Relaxed crystal structures

Ba3V4O13 (C2/c), relaxed in r2SCANh:
{"group": "C2/c", "cell": {"a": 15.932, "b": 8.873, "c": 10.227, "beta": 111.64}, "sites": [["Ba", "4e", 0, 0.1011, 0.25], ["Ba", "8f", 0.2028, 0.1714, 0.6901], ["V", "8f", 0.0903, 0.1927, -0.002], ["V", "8f", 0.1109, 0.4773, 0.3643], ["O", "4e", 0, 0.4235, 0.25], ["O", "8f", 0.0196, 0.1589, 0.5455], ["O", "8f", 0.1108, 0.3924, -0.0075], ["O", "8f", 0.1291, 0.0959, 0.8914], ["O", "8f", 0.1437, 0.1384, 0.1654], ["O", "8f", 0.1619, 0.3201, 0.4356], ["O", "8f", 0.1665, 0.4521, 0.7723]]}

Na3VO4 (Pmn21), relaxed in r2SCANh:
{"group": "Pmn2_1", "cell": {"a": 7.017, "b": 6.064, "c": 5.489}, "sites": [["Na", "2a", 0, 0.1545, 0], ["Na", "4b", 0.2445, 0.3259, 0.4982], ["V", "2a", 0, 0.8236, 0.4862], ["O", "2a", 0, 0.0918, 0.5829], ["O", "2a", 0, 0.8194, 0.177], ["O", "4b", 0.2013, 0.6909, 0.5851]]}

K3V5O14 (P31m), relaxed in r2SCANh:
{"group": "P31m", "cell": {"a": 8.616, "c": 5.07}, "sites": [["K", "3c", 0.3918, 0, 0], ["V", "2b", "1/3", "2/3", 0.466], ["V", "3c", 0.7715, 0, 0.4765], ["O", "2b", "1/3", "2/3", 0.7853], ["O", "3c", 0.1688, 0, 0.4068], ["O", "3c", 0.7521, 0, 0.7876], ["O", "6d", 0.1685, 0.7069, 0.3485]]}

LuVO4 (I41/amd), relaxed in r2SCANh:
{"group": "I4_1/amd", "origin": 2, "cell": {"a": 7.008, "c": 6.205}, "sites": [["Lu", "4a", 0, 0.75, 0.125], ["V", "4b", 0, 0.25, 0.375], ["O", "16h", 0, 0.0637, 0.2001]]}

InVO4 (Cmcm), relaxed in r2SCANh:
{"group": "Cmcm", "cell": {"a": 5.726, "b": 8.504, "c": 6.623}, "sites": [["In", "4a", 0, 0, 0], ["V", "4c", 0, 0.3597, 0.25], ["O", "8f", 0, 0.2479, 0.0464], ["O", "8g", 0.2431, 0.9746, 0.25]]}
